Relaxed surfaces of TiO (C2/m)

Miller indices refer to the conventional cell with roughly a = 9.4 Å, b = 4.2 Å, c = 5.9 Å, beta = 107.5°. A slab's termination, or an adsorbate's site, needn't be the most stable one. Unless it was free, the lattice is the bulk crystal's, which may come from another functional.

A (010) slab with H added as an adsorbate (HO40Ti40, net moment 1 μB), relaxed in r2SCAN+U with the first 20 atoms held:
81
Lattice="9.4865 0 0 -3.6127 11.1994 0 0 0 20.9821" pbc="T T F"
O -1.783 5.602 5.84
O -3.592 11.197 5.848
O 5.873 1.956 6.025
O 1.775 3.69 6.042
O 4.069 7.556 6.025
O -0.034 9.288 6.046
O 2.697 1.066 6.065
Ti 0.726 1.911 6.07
Ti 3.856 2.822 6.112
Ti 6.966 3.704 6.092
O 0.898 6.665 6.07
Ti -1.076 7.514 6.069
Ti 2.054 8.418 6.114
Ti 5.16 9.303 6.095
O 3.18 10.175 6.15
Ti 7.56 0.896 6.159
O 4.985 4.581 6.154
Ti 0.169 4.801 6.153
Ti 5.762 6.5 6.155
Ti -1.64 10.401 6.163
Ti 2.906 0.999 8.147
Ti 5.534 1.829 8.144
Ti 1.099 6.605 8.144
O 7.503 0.932 8.19
O 1.03 1.95 8.152
Ti 8.576 2.794 8.171
O 6.639 3.64 8.166
Ti 2.137 3.761 8.153
O 0.153 4.642 8.179
Ti 4.754 4.582 8.164
O 2.925 5.601 8.16
O 5.691 6.534 8.197
Ti 3.723 7.43 8.15
O -0.773 7.55 8.16
Ti 6.762 8.379 8.18
O 4.829 9.23 8.18
Ti 0.326 9.364 8.159
O -1.654 10.23 8.196
Ti 2.946 10.18 8.163
O 1.121 11.195 8.152
O 2.759 0.929 10.241
O 4.897 4.629 10.245
O 0.97 6.551 10.241
O 3.094 10.254 10.235
Ti 7.663 1.024 10.275
Ti 0.786 1.827 10.283
O 5.776 1.955 10.268
Ti 3.828 2.775 10.262
O 1.895 3.633 10.262
Ti 6.884 3.758 10.277
Ti 0.015 4.596 10.275
O 7.668 5.6 10.289
Ti 5.835 6.594 10.302
Ti -1.022 7.428 10.297
O 3.936 7.545 10.301
Ti 2.022 8.404 10.289
O 0.093 9.24 10.28
Ti 5.064 9.357 10.304
Ti -1.797 10.181 10.293
O 5.865 11.188 10.28
Ti 1.071 6.488 12.228
Ti 2.845 0.901 12.281
O 7.433 1.032 12.308
Ti -0.88 2.81 12.313
Ti 2.216 3.65 12.337
O 0.288 4.59 12.292
Ti 4.934 4.774 12.277
Ti 3.558 7.494 12.329
Ti 6.759 8.411 12.336
O -1.555 10.15 12.29
Ti 3.051 10.327 12.254
O 1.092 1.947 12.396
Ti 5.493 1.891 12.367
O 6.552 3.674 12.39
O 5.586 6.663 12.372
O -0.645 7.547 12.399
O 4.681 9.231 12.414
Ti 0.422 9.269 12.358
O 2.992 5.528 12.536
O 1.149 11.176 12.638
H 1.869 7.958 13.233

A (010) slab with H added as an adsorbate (HO40Ti40, net moment 1 μB), relaxed in r2SCAN+U with the first 20 atoms held:
81
Lattice="9.4865 0 0 -3.6127 11.1994 0 0 0 20.9821" pbc="T T F"
O -1.783 5.602 5.84
O -3.592 11.197 5.848
O 5.873 1.956 6.025
O 1.775 3.69 6.042
O 4.069 7.556 6.025
O -0.034 9.288 6.046
O 2.697 1.066 6.065
Ti 0.726 1.911 6.07
Ti 3.856 2.822 6.112
Ti 6.966 3.704 6.092
O 0.898 6.665 6.07
Ti -1.076 7.514 6.069
Ti 2.054 8.418 6.114
Ti 5.16 9.303 6.095
O 3.18 10.175 6.15
Ti 7.56 0.896 6.159
O 4.985 4.581 6.154
Ti 0.169 4.801 6.153
Ti 5.762 6.5 6.155
Ti -1.64 10.401 6.163
Ti 2.905 1.001 8.133
Ti 5.53 1.827 8.141
Ti 1.107 6.603 8.148
Ti 3.73 7.427 8.149
O 7.5 0.933 8.192
O 1.029 1.951 8.153
Ti 8.575 2.8 8.177
O 6.636 3.637 8.172
Ti 2.133 3.764 8.157
O 0.153 4.641 8.185
Ti 4.753 4.581 8.164
O 2.928 5.597 8.155
O 5.697 6.526 8.19
O -0.771 7.545 8.159
Ti 6.762 8.372 8.171
O 4.834 9.231 8.178
Ti 0.33 9.361 8.162
O -1.656 10.237 8.187
Ti 2.946 10.174 8.171
O 1.12 11.196 8.151
O 2.765 0.929 10.227
O 4.89 4.628 10.245
Ti -1.782 10.211 10.245
O 3.097 10.251 10.248
Ti 7.655 1.013 10.276
Ti 0.784 1.823 10.283
O 5.761 1.945 10.267
Ti 3.818 2.774 10.266
O 1.889 3.634 10.279
Ti 6.873 3.752 10.285
Ti 0.014 4.582 10.291
O 7.672 5.587 10.296
O 0.965 6.541 10.252
Ti 5.849 6.592 10.289
Ti -1.012 7.417 10.284
O 3.974 7.533 10.285
Ti 2.034 8.384 10.267
O 0.091 9.225 10.276
Ti 5.066 9.354 10.307
O 5.863 11.187 10.269
O -1.634 10.073 12.224
Ti 2.806 0.85 12.267
O 7.405 1.025 12.286
Ti 5.452 1.871 12.341
Ti 8.59 2.762 12.327
Ti 4.91 4.795 12.269
Ti 0.948 6.391 12.284
O 5.665 6.671 12.345
Ti 3.03 10.29 12.292
O 1.11 1.918 12.397
O 6.485 3.636 12.399
Ti 2.219 3.658 12.363
O 0.225 4.528 12.351
O -0.629 7.501 12.39
Ti 3.65 7.489 12.381
Ti 0.372 9.283 12.374
O 4.703 9.251 12.4
O 2.948 5.564 12.55
Ti 6.739 8.384 12.571
O 1.109 11.188 12.628
H 6.745 8.427 14.351

A (010) slab with H added as an adsorbate (HO40Ti40, net moment 1 μB), relaxed in r2SCAN+U with the first 20 atoms held:
81
Lattice="9.4865 0 0 -3.6127 11.1994 0 0 0 20.9821" pbc="T T F"
O -1.783 5.602 5.84
O -3.592 11.197 5.848
O 5.873 1.956 6.025
O 1.775 3.69 6.042
O 4.069 7.556 6.025
O -0.034 9.288 6.046
O 2.697 1.066 6.065
Ti 0.726 1.911 6.07
Ti 3.856 2.822 6.112
Ti 6.966 3.704 6.092
O 0.898 6.665 6.07
Ti -1.076 7.514 6.069
Ti 2.054 8.418 6.114
Ti 5.16 9.303 6.095
O 3.18 10.175 6.15
Ti 7.56 0.896 6.159
O 4.985 4.581 6.154
Ti 0.169 4.801 6.153
Ti 5.762 6.5 6.155
Ti -1.64 10.401 6.163
Ti 2.908 1.002 8.13
Ti 5.531 1.828 8.143
Ti 1.11 6.606 8.147
O -0.775 7.541 8.142
O 7.499 0.931 8.194
O 1.03 1.952 8.151
Ti 8.574 2.798 8.175
O 6.636 3.636 8.17
Ti 2.136 3.764 8.156
O 0.156 4.64 8.181
Ti 4.754 4.584 8.164
O 2.93 5.6 8.158
O 5.697 6.529 8.2
Ti 3.731 7.433 8.161
Ti 6.754 8.359 8.171
O 4.833 9.233 8.19
Ti 0.329 9.362 8.169
O -1.663 10.23 8.164
Ti 2.948 10.173 8.179
O 1.122 11.195 8.153
O 2.763 0.923 10.214
O 4.897 4.641 10.246
O 0.965 6.543 10.241
Ti -1.778 10.193 10.215
Ti 7.651 1.007 10.281
Ti 0.783 1.817 10.278
O 5.76 1.948 10.268
Ti 3.821 2.776 10.264
O 1.89 3.632 10.276
Ti 6.875 3.754 10.286
Ti 0.015 4.577 10.285
O 7.676 5.585 10.27
Ti 5.858 6.606 10.31
Ti -1.011 7.424 10.259
O 3.982 7.544 10.303
Ti 2.013 8.399 10.285
O 0.078 9.202 10.27
Ti 5.071 9.355 10.34
O 3.098 10.248 10.277
O 5.861 11.184 10.261
O -1.665 10.132 12.13
Ti 2.812 0.836 12.252
O 7.395 1.016 12.294
Ti 5.442 1.877 12.348
Ti 8.582 2.762 12.326
O 0.226 4.516 12.345
Ti 4.905 4.786 12.273
Ti 0.96 6.38 12.27
O -0.686 7.384 12.295
Ti 2.992 10.3 12.325
O 1.128 1.908 12.393
O 6.501 3.649 12.398
Ti 2.22 3.657 12.357
O 5.716 6.697 12.363
Ti 3.654 7.49 12.386
O 4.655 9.256 12.454
O 2.951 5.563 12.561
Ti -2.579 8.341 12.582
Ti 0.21 9.249 12.653
O 1.08 11.174 12.659
H -1.26 8.871 14.084

A (010) slab with H added as an adsorbate (HO40Ti40, net moment 1 μB), relaxed in r2SCAN+U with the first 20 atoms held:
81
Lattice="9.4865 0 0 -3.6127 11.1994 0 0 0 20.9821" pbc="T T F"
O -1.783 5.602 5.84
O -3.592 11.197 5.848
O 5.873 1.956 6.025
O 1.775 3.69 6.042
O 4.069 7.556 6.025
O -0.034 9.288 6.046
O 2.697 1.066 6.065
Ti 0.726 1.911 6.07
Ti 3.856 2.822 6.112
Ti 6.966 3.704 6.092
O 0.898 6.665 6.07
Ti -1.076 7.514 6.069
Ti 2.054 8.418 6.114
Ti 5.16 9.303 6.095
O 3.18 10.175 6.15
Ti 7.56 0.896 6.159
O 4.985 4.581 6.154
Ti 0.169 4.801 6.153
Ti 5.762 6.5 6.155
Ti -1.64 10.401 6.163
Ti 2.91 1.001 8.129
Ti 5.533 1.828 8.143
Ti 1.114 6.606 8.145
O -0.772 7.541 8.142
O 7.501 0.931 8.193
O 1.032 1.952 8.152
Ti 8.577 2.798 8.175
O 6.638 3.636 8.17
Ti 2.139 3.764 8.156
O 0.159 4.641 8.181
Ti 4.757 4.585 8.163
O 2.933 5.599 8.158
O 5.701 6.529 8.202
Ti 3.735 7.433 8.161
Ti 6.756 8.359 8.173
O 4.836 9.233 8.191
Ti 0.331 9.361 8.169
O -1.66 10.23 8.166
Ti 2.952 10.173 8.179
O 1.125 11.195 8.152
O 2.767 0.921 10.215
O 4.903 4.641 10.247
O 0.971 6.541 10.238
Ti -1.771 10.192 10.217
Ti 7.657 1.008 10.28
Ti 0.788 1.816 10.28
O 5.766 1.948 10.268
Ti 3.825 2.775 10.266
O 1.895 3.631 10.276
Ti 6.879 3.755 10.285
Ti 0.019 4.576 10.285
O 7.68 5.585 10.271
Ti 5.864 6.608 10.316
Ti -1.004 7.424 10.258
O 3.99 7.543 10.305
Ti 2.019 8.398 10.284
O 0.084 9.201 10.268
Ti 5.077 9.357 10.344
O 3.103 10.248 10.277
O 5.865 11.185 10.263
O -1.656 10.13 12.142
Ti 2.82 0.837 12.254
O 7.402 1.019 12.295
Ti 5.45 1.876 12.348
Ti 8.588 2.765 12.327
O 0.232 4.517 12.344
Ti 4.914 4.788 12.273
Ti 0.978 6.379 12.265
O -0.675 7.38 12.289
Ti 3.002 10.305 12.325
O 1.133 1.907 12.392
O 6.51 3.649 12.398
Ti 2.225 3.654 12.356
O 5.729 6.699 12.371
Ti 3.662 7.484 12.387
O 4.655 9.259 12.453
O 2.961 5.558 12.564
Ti -2.55 8.338 12.581
Ti 0.225 9.243 12.654
O 1.09 11.179 12.654
H -1.15 8.867 14.097

A (010) slab with H added as an adsorbate (HO40Ti40, net moment 1 μB), relaxed in r2SCAN+U with the first 20 atoms held:
81
Lattice="9.4865 0 0 -3.6127 11.1994 0 0 0 20.9821" pbc="T T F"
O -1.783 5.602 5.84
O -3.592 11.197 5.848
O 5.873 1.956 6.025
O 1.775 3.69 6.042
O 4.069 7.556 6.025
O -0.034 9.288 6.046
O 2.697 1.066 6.065
Ti 0.726 1.911 6.07
Ti 3.856 2.822 6.112
Ti 6.966 3.704 6.092
O 0.898 6.665 6.07
Ti -1.076 7.514 6.069
Ti 2.054 8.418 6.114
Ti 5.16 9.303 6.095
O 3.18 10.175 6.15
Ti 7.56 0.896 6.159
O 4.985 4.581 6.154
Ti 0.169 4.801 6.153
Ti 5.762 6.5 6.155
Ti -1.64 10.401 6.163
Ti 2.906 0.998 8.144
Ti 5.531 1.828 8.143
Ti 1.104 6.6 8.134
O 7.503 0.933 8.193
O 1.029 1.951 8.154
Ti 8.575 2.799 8.177
O 6.636 3.638 8.173
Ti 2.132 3.764 8.158
O 0.15 4.639 8.183
Ti 4.752 4.584 8.162
O 2.928 5.599 8.152
O 5.698 6.531 8.196
Ti 3.73 7.43 8.151
O -0.772 7.545 8.153
Ti 6.765 8.378 8.173
O 4.837 9.234 8.17
Ti 0.33 9.364 8.162
O -1.652 10.228 8.193
Ti 2.952 10.179 8.166
O 1.122 11.197 8.151
O 2.761 0.924 10.239
O 4.878 4.629 10.246
O 0.966 6.543 10.217
Ti 7.657 1 10.27
Ti 0.79 1.815 10.284
O 5.768 1.945 10.269
Ti 3.818 2.772 10.263
O 1.885 3.635 10.278
Ti 6.867 3.755 10.287
Ti 0.005 4.577 10.287
O 7.662 5.588 10.303
Ti 5.825 6.594 10.297
Ti -1.017 7.419 10.278
O 3.963 7.556 10.283
Ti 2.038 8.391 10.257
O 0.103 9.223 10.275
Ti 5.076 9.354 10.299
Ti -1.782 10.163 10.288
O 3.089 10.244 10.263
O 5.874 11.186 10.265
Ti 0.932 6.352 12.201
Ti 2.837 0.869 12.278
O 7.438 1.018 12.322
Ti 5.467 1.874 12.346
Ti 8.597 2.744 12.319
Ti 4.915 4.79 12.27
Ti 6.744 8.417 12.325
O -1.523 10.12 12.295
Ti 3.052 10.3 12.287
O 1.131 1.915 12.399
Ti 2.224 3.675 12.359
O 6.487 3.657 12.411
O 0.202 4.501 12.373
O 5.58 6.655 12.364
O -0.628 7.509 12.386
Ti 3.569 7.587 12.403
Ti 0.468 9.253 12.377
O 4.794 9.286 12.373
O 2.898 5.622 12.534
O 4.737 0 12.593
H 2.375 8.972 13.405

A (010) slab with H added as an adsorbate (HO40Ti40, net moment 1 μB), relaxed in r2SCAN+U with the first 20 atoms held:
81
Lattice="9.4865 0 0 -3.6127 11.1994 0 0 0 20.9821" pbc="T T F"
O -1.783 5.602 5.84
O -3.592 11.197 5.848
O 5.873 1.956 6.025
O 1.775 3.69 6.042
O 4.069 7.556 6.025
O -0.034 9.288 6.046
O 2.697 1.066 6.065
Ti 0.726 1.911 6.07
Ti 3.856 2.822 6.112
Ti 6.966 3.704 6.092
O 0.898 6.665 6.07
Ti -1.076 7.514 6.069
Ti 2.054 8.418 6.114
Ti 5.16 9.303 6.095
O 3.18 10.175 6.15
Ti 7.56 0.896 6.159
O 4.985 4.581 6.154
Ti 0.169 4.801 6.153
Ti 5.762 6.5 6.155
Ti -1.64 10.401 6.163
Ti 2.906 1.002 8.145
Ti 5.533 1.829 8.144
Ti 3.724 7.43 8.148
O 1.12 11.196 8.149
O 7.502 0.932 8.19
O 1.03 1.952 8.152
Ti 8.576 2.796 8.171
O 6.639 3.64 8.165
Ti 2.137 3.763 8.154
O 0.154 4.645 8.18
Ti 4.755 4.582 8.164
O 2.926 5.602 8.16
O 5.693 6.534 8.192
Ti 1.099 6.604 8.15
O -0.769 7.551 8.158
Ti 6.764 8.38 8.176
O 4.83 9.231 8.176
Ti 0.329 9.363 8.161
O -1.652 10.232 8.193
Ti 2.945 10.179 8.163
O 2.76 0.933 10.239
O 4.9 4.63 10.246
O 3.094 10.256 10.233
Ti 7.662 1.023 10.275
Ti 0.787 1.83 10.284
O 5.773 1.954 10.266
Ti 3.828 2.78 10.263
O 1.894 3.636 10.265
Ti 6.884 3.757 10.276
Ti 0.015 4.593 10.284
O 7.671 5.596 10.282
O 0.976 6.563 10.263
Ti 5.84 6.595 10.289
Ti -1.028 7.429 10.294
O 3.953 7.543 10.289
Ti 2.028 8.406 10.274
O 0.095 9.241 10.283
Ti 5.067 9.361 10.298
Ti -1.801 10.185 10.281
O 5.865 11.193 10.274
Ti 2.84 0.902 12.273
O 7.426 1.025 12.298
Ti -0.881 2.803 12.316
Ti 2.223 3.656 12.342
O 0.269 4.581 12.303
Ti 4.947 4.767 12.278
Ti 1.04 6.498 12.268
Ti 6.769 8.407 12.317
O -1.554 10.165 12.288
Ti 3.037 10.306 12.259
O 1.101 1.945 12.402
Ti 5.485 1.876 12.361
O 6.546 3.661 12.393
O 5.626 6.652 12.356
Ti 3.624 7.488 12.352
O -0.724 7.574 12.392
O 4.708 9.246 12.419
Ti 0.381 9.265 12.351
O 3.01 5.526 12.583
O 1.129 11.166 12.647
H 1.83 7.995 13.211

A (010) slab with O added as an adsorbate (O41Ti40), relaxed in r2SCAN+U with the first 20 atoms held:
81
Lattice="9.4865 0 0 -3.6127 11.1994 0 0 0 20.9821" pbc="T T F"
O -1.783 5.602 5.84
O -3.592 11.197 5.848
O 5.873 1.956 6.025
O 1.775 3.69 6.042
O 4.069 7.556 6.025
O -0.034 9.288 6.046
O 2.697 1.066 6.065
Ti 0.726 1.911 6.07
Ti 3.856 2.822 6.112
Ti 6.966 3.704 6.092
O 0.898 6.665 6.07
Ti -1.076 7.514 6.069
Ti 2.054 8.418 6.114
Ti 5.16 9.303 6.095
O 3.18 10.175 6.15
Ti 7.56 0.896 6.159
O 4.985 4.581 6.154
Ti 0.169 4.801 6.153
Ti 5.762 6.5 6.155
Ti -1.64 10.401 6.163
Ti 2.906 1.01 8.145
Ti 5.533 1.827 8.148
Ti 3.719 7.433 8.135
Ti 0.343 9.361 8.148
O 7.496 0.925 8.201
O 1.028 1.957 8.157
Ti 8.573 2.792 8.177
O 6.639 3.636 8.172
Ti 2.135 3.767 8.153
Ti 4.753 4.579 8.161
O 0.159 4.651 8.185
O 2.927 5.603 8.158
O 5.693 6.531 8.181
Ti 1.109 6.619 8.151
O -0.764 7.554 8.155
Ti 6.771 8.379 8.16
O 4.829 9.226 8.165
O -1.643 10.233 8.18
Ti 2.944 10.168 8.183
O 1.121 11.196 8.158
O 2.732 0.952 10.237
O 4.909 4.623 10.245
O 9.466 0.013 10.258
Ti 7.642 0.994 10.305
Ti 0.766 1.853 10.291
O 5.765 1.946 10.277
Ti 3.822 2.79 10.267
O 1.894 3.649 10.264
Ti 6.891 3.742 10.283
Ti 0.022 4.607 10.295
O -1.799 5.587 10.271
O 0.99 6.57 10.265
Ti 5.873 6.571 10.264
Ti -1.018 7.434 10.28
O 3.988 7.525 10.251
Ti 2.047 8.415 10.349
O 0.083 9.264 10.255
Ti 5.105 9.351 10.272
Ti -1.826 10.198 10.255
O 3.115 10.223 10.273
Ti 1.097 6.598 12.221
Ti 2.776 0.948 12.272
Ti -0.897 2.819 12.344
Ti 2.218 3.714 12.349
O 0.287 4.659 12.294
Ti 4.963 4.742 12.282
O 5.683 6.614 12.322
Ti 3.746 7.483 12.272
Ti -2.705 8.409 12.285
O 4.796 9.181 12.345
Ti 0.299 9.36 12.278
O -1.623 10.209 12.255
O 7.411 0.988 12.352
Ti 5.451 1.874 12.365
O 1.069 1.991 12.413
O 6.558 3.651 12.404
O -0.691 7.624 12.394
Ti 2.996 10.309 12.372
O 3.026 5.603 12.59
O 4.599 0.026 12.67
O 2.04 8.435 12.828

A (010) slab with O added as an adsorbate (O41Ti40), relaxed in r2SCAN+U with the first 20 atoms held:
81
Lattice="9.4865 0 0 -3.6127 11.1994 0 0 0 20.9821" pbc="T T F"
O -1.783 5.602 5.84
O -3.592 11.197 5.848
O 5.873 1.956 6.025
O 1.775 3.69 6.042
O 4.069 7.556 6.025
O -0.034 9.288 6.046
O 2.697 1.066 6.065
Ti 0.726 1.911 6.07
Ti 3.856 2.822 6.112
Ti 6.966 3.704 6.092
O 0.898 6.665 6.07
Ti -1.076 7.514 6.069
Ti 2.054 8.418 6.114
Ti 5.16 9.303 6.095
O 3.18 10.175 6.15
Ti 7.56 0.896 6.159
O 4.985 4.581 6.154
Ti 0.169 4.801 6.153
Ti 5.762 6.5 6.155
Ti -1.64 10.401 6.163
Ti 5.534 1.83 8.145
O 2.93 5.594 8.149
Ti 1.106 6.599 8.145
Ti 3.739 7.416 8.123
O -0.772 7.546 8.146
O 4.735 0 8.157
O 7.504 0.926 8.199
Ti 2.909 1.016 8.153
O 1.03 1.95 8.157
Ti 8.577 2.791 8.178
O 6.638 3.632 8.176
Ti 2.134 3.764 8.153
O 0.152 4.637 8.182
Ti 4.752 4.567 8.165
O 5.705 6.523 8.184
Ti 6.77 8.388 8.17
O 4.834 9.232 8.176
Ti 0.32 9.371 8.156
O -1.657 10.243 8.19
Ti 2.95 10.176 8.166
O 2.76 0.94 10.248
Ti 2.041 8.386 10.156
Ti 7.66 0.997 10.287
Ti 0.789 1.834 10.299
O 5.761 1.935 10.275
Ti 3.829 2.771 10.294
O 1.893 3.649 10.268
Ti 6.881 3.751 10.3
Ti 0.021 4.59 10.279
O 4.892 4.64 10.254
O -1.795 5.583 10.261
O 0.988 6.556 10.283
Ti 5.89 6.578 10.253
Ti -1.007 7.429 10.269
O 3.973 7.516 10.253
O 0.09 9.223 10.262
Ti 5.084 9.341 10.301
Ti -1.814 10.199 10.263
O 3.09 10.215 10.275
O 5.865 11.184 10.291
Ti 4.806 4.626 12.235
Ti 2.835 0.971 12.297
O 7.432 1.016 12.321
Ti 5.495 1.904 12.33
Ti 8.571 2.774 12.313
Ti 0.833 6.419 12.317
O 5.697 6.562 12.297
Ti 3.806 7.335 12.275
Ti 6.777 8.361 12.301
Ti 0.303 9.45 12.305
O -1.544 10.174 12.322
Ti 3.014 10.292 12.337
O 1.074 1.978 12.399
O 6.576 3.591 12.404
Ti 2.194 3.702 12.36
O 0.191 4.577 12.366
O -0.733 7.542 12.383
O 1.946 8.318 12.362
O 4.738 9.12 12.422
O 2.891 5.619 12.603
O 4.747 0.065 12.692

A (010) slab with O added as an adsorbate (O41Ti40, net moment 4 μB), relaxed in r2SCAN+U with the first 20 atoms held:
81
Lattice="9.4865 0 0 -3.6127 11.1994 0 0 0 20.9821" pbc="T T F"
O -1.783 5.602 5.84
O -3.592 11.197 5.848
O 5.873 1.956 6.025
O 1.775 3.69 6.042
O 4.069 7.556 6.025
O -0.034 9.288 6.046
O 2.697 1.066 6.065
Ti 0.726 1.911 6.07
Ti 3.856 2.822 6.112
Ti 6.966 3.704 6.092
O 0.898 6.665 6.07
Ti -1.076 7.514 6.069
Ti 2.054 8.418 6.114
Ti 5.16 9.303 6.095
O 3.18 10.175 6.15
Ti 7.56 0.896 6.159
O 4.985 4.581 6.154
Ti 0.169 4.801 6.153
Ti 5.762 6.5 6.155
Ti -1.64 10.401 6.163
Ti 2.899 0.994 8.145
Ti 5.527 1.825 8.146
Ti 4.763 4.607 8.133
O 2.926 5.594 8.142
Ti 3.728 7.429 8.145
O 4.723 0 8.153
O 7.484 0.934 8.196
O 1.035 1.944 8.157
Ti 8.577 2.794 8.18
O 6.635 3.632 8.167
Ti 2.126 3.763 8.162
O 0.159 4.633 8.184
O 5.704 6.536 8.189
Ti 1.103 6.603 8.15
O -0.772 7.541 8.154
Ti 6.766 8.38 8.175
O 4.832 9.231 8.172
Ti 0.323 9.36 8.162
O -1.656 10.231 8.194
Ti 2.943 10.173 8.171
O 4.867 4.613 10.15
O 3.098 10.25 10.239
O 2.749 0.904 10.263
Ti 7.632 1.02 10.298
Ti 0.771 1.811 10.298
O 5.712 1.963 10.278
Ti 3.78 2.729 10.275
O 1.918 3.621 10.279
Ti 6.867 3.757 10.28
Ti 0.028 4.578 10.304
O 7.681 5.579 10.29
O 0.973 6.532 10.252
Ti 5.845 6.591 10.295
Ti -1.012 7.414 10.285
O 3.963 7.535 10.273
Ti 2.028 8.376 10.262
O 0.084 9.222 10.268
Ti 5.066 9.349 10.296
Ti -1.808 10.162 10.297
O 5.844 11.187 10.274
Ti 4.86 4.769 12.123
Ti 2.873 0.92 12.289
O 7.338 1.072 12.295
O 1.073 1.941 12.348
Ti 8.571 2.771 12.333
Ti 0.937 6.379 12.282
O 5.619 6.646 12.348
Ti 6.747 8.406 12.327
O -1.568 10.17 12.299
Ti 3.013 10.298 12.27
Ti 5.32 1.96 12.37
Ti 2.334 3.53 12.391
O 6.463 3.672 12.388
O 0.3 4.505 12.362
O -0.643 7.505 12.408
Ti 3.636 7.498 12.366
O 4.729 9.244 12.405
Ti 0.389 9.298 12.355
O 2.942 5.521 12.545
O 1.174 11.183 12.599
O 3.598 2.384 13.441

A (010) slab with O added as an adsorbate (O41Ti40, net moment 4 μB), relaxed in r2SCAN+U with the first 20 atoms held:
81
Lattice="9.4865 0 0 -3.6127 11.1994 0 0 0 20.9821" pbc="T T F"
O -1.783 5.602 5.84
O -3.592 11.197 5.848
O 5.873 1.956 6.025
O 1.775 3.69 6.042
O 4.069 7.556 6.025
O -0.034 9.288 6.046
O 2.697 1.066 6.065
Ti 0.726 1.911 6.07
Ti 3.856 2.822 6.112
Ti 6.966 3.704 6.092
O 0.898 6.665 6.07
Ti -1.076 7.514 6.069
Ti 2.054 8.418 6.114
Ti 5.16 9.303 6.095
O 3.18 10.175 6.15
Ti 7.56 0.896 6.159
O 4.985 4.581 6.154
Ti 0.169 4.801 6.153
Ti 5.762 6.5 6.155
Ti -1.64 10.401 6.163
Ti 2.894 0.985 8.139
Ti 4.748 4.591 8.142
O 2.925 5.6 8.143
Ti 1.106 6.605 8.149
Ti 3.733 7.429 8.147
O 4.729 0 8.156
O 7.492 0.937 8.199
Ti 5.528 1.83 8.151
O 1.028 1.951 8.152
Ti 8.574 2.802 8.177
O 6.635 3.639 8.169
Ti 2.127 3.766 8.164
O 0.154 4.643 8.186
O 5.705 6.535 8.193
O -0.768 7.545 8.157
Ti 6.768 8.377 8.176
O 4.836 9.233 8.173
Ti 0.328 9.364 8.16
O -1.662 10.226 8.192
Ti 2.946 10.177 8.171
Ti 3.801 2.772 10.202
O 4.883 4.638 10.19
O 3.102 10.257 10.242
O 2.738 0.92 10.261
Ti 7.631 1.031 10.295
Ti 0.768 1.828 10.289
O 5.731 1.981 10.289
O 1.91 3.633 10.281
Ti 6.874 3.767 10.283
Ti 0.037 4.587 10.299
O -1.798 5.591 10.3
O 0.985 6.543 10.253
Ti 5.86 6.605 10.294
Ti -0.999 7.423 10.287
O 3.977 7.545 10.279
Ti 2.038 8.385 10.26
O 0.092 9.233 10.27
Ti 5.073 9.363 10.295
Ti -1.8 10.176 10.279
O 5.851 11.197 10.277
Ti 4.936 4.84 12.151
Ti 2.844 0.893 12.291
O 7.342 1.08 12.306
O 1.09 1.941 12.334
Ti 8.577 2.78 12.334
Ti 0.95 6.382 12.283
Ti 6.755 8.44 12.329
O -1.546 10.174 12.31
Ti 3.027 10.305 12.278
Ti 5.33 1.945 12.4
Ti 2.348 3.553 12.394
O 6.483 3.695 12.392
O 0.32 4.513 12.37
O 5.66 6.688 12.379
O -0.622 7.514 12.41
Ti 3.646 7.495 12.365
Ti 0.411 9.295 12.353
O 4.733 9.264 12.405
O 2.982 5.527 12.527
O 1.172 11.174 12.599
O 3.575 2.327 13.431

A (010) slab with O added as an adsorbate (O41Ti40, net moment 2 μB), relaxed in r2SCAN+U with the first 20 atoms held:
81
Lattice="9.4865 0 0 -3.6127 11.1994 0 0 0 20.9821" pbc="T T F"
O -1.783 5.602 5.84
O -3.592 11.197 5.848
O 5.873 1.956 6.025
O 1.775 3.69 6.042
O 4.069 7.556 6.025
O -0.034 9.288 6.046
O 2.697 1.066 6.065
Ti 0.726 1.911 6.07
Ti 3.856 2.822 6.112
Ti 6.966 3.704 6.092
O 0.898 6.665 6.07
Ti -1.076 7.514 6.069
Ti 2.054 8.418 6.114
Ti 5.16 9.303 6.095
O 3.18 10.175 6.15
Ti 7.56 0.896 6.159
O 4.985 4.581 6.154
Ti 0.169 4.801 6.153
Ti 5.762 6.5 6.155
Ti -1.64 10.401 6.163
Ti 2.897 0.989 8.139
Ti 5.53 1.827 8.148
Ti 4.755 4.593 8.141
Ti 3.729 7.428 8.148
O 7.493 0.935 8.196
O 1.028 1.948 8.152
Ti 8.576 2.799 8.177
O 6.638 3.637 8.168
Ti 2.128 3.761 8.167
O 0.154 4.639 8.188
O 2.925 5.597 8.152
O 5.704 6.535 8.191
Ti 1.103 6.602 8.152
O -0.772 7.544 8.158
Ti 6.766 8.378 8.176
O 4.834 9.232 8.173
Ti 0.327 9.363 8.159
O -1.661 10.228 8.19
Ti 2.946 10.178 8.169
O 1.116 11.198 8.151
O 4.876 4.624 10.173
O 3.098 10.257 10.24
O 2.756 0.925 10.262
Ti 7.628 1.034 10.296
Ti 0.776 1.827 10.29
O 5.75 1.954 10.265
Ti 3.803 2.743 10.282
O 1.894 3.619 10.284
Ti 6.864 3.753 10.285
Ti 0.033 4.576 10.305
O 7.679 5.586 10.308
O 0.977 6.542 10.257
Ti 5.852 6.606 10.292
Ti -1.009 7.42 10.286
O 3.97 7.546 10.284
Ti 2.031 8.388 10.261
O 0.085 9.231 10.267
Ti 5.068 9.366 10.294
Ti -1.803 10.187 10.278
O 5.85 11.196 10.272
Ti 4.896 4.877 12.122
Ti 2.843 0.908 12.296
O 7.347 1.09 12.304
O 1.089 1.915 12.348
Ti -0.891 2.764 12.341
Ti 0.924 6.383 12.29
Ti 6.75 8.449 12.328
Ti 0.404 9.315 12.34
O -1.561 10.196 12.305
Ti 3.029 10.341 12.277
Ti 5.301 1.986 12.434
Ti 2.347 3.547 12.448
O 6.416 3.677 12.4
O 0.299 4.52 12.37
O 5.66 6.702 12.386
O -0.63 7.533 12.412
Ti 3.634 7.506 12.373
O 4.713 9.278 12.406
O 2.98 5.526 12.535
O 1.136 11.194 12.518
O 3.561 2.286 13.488
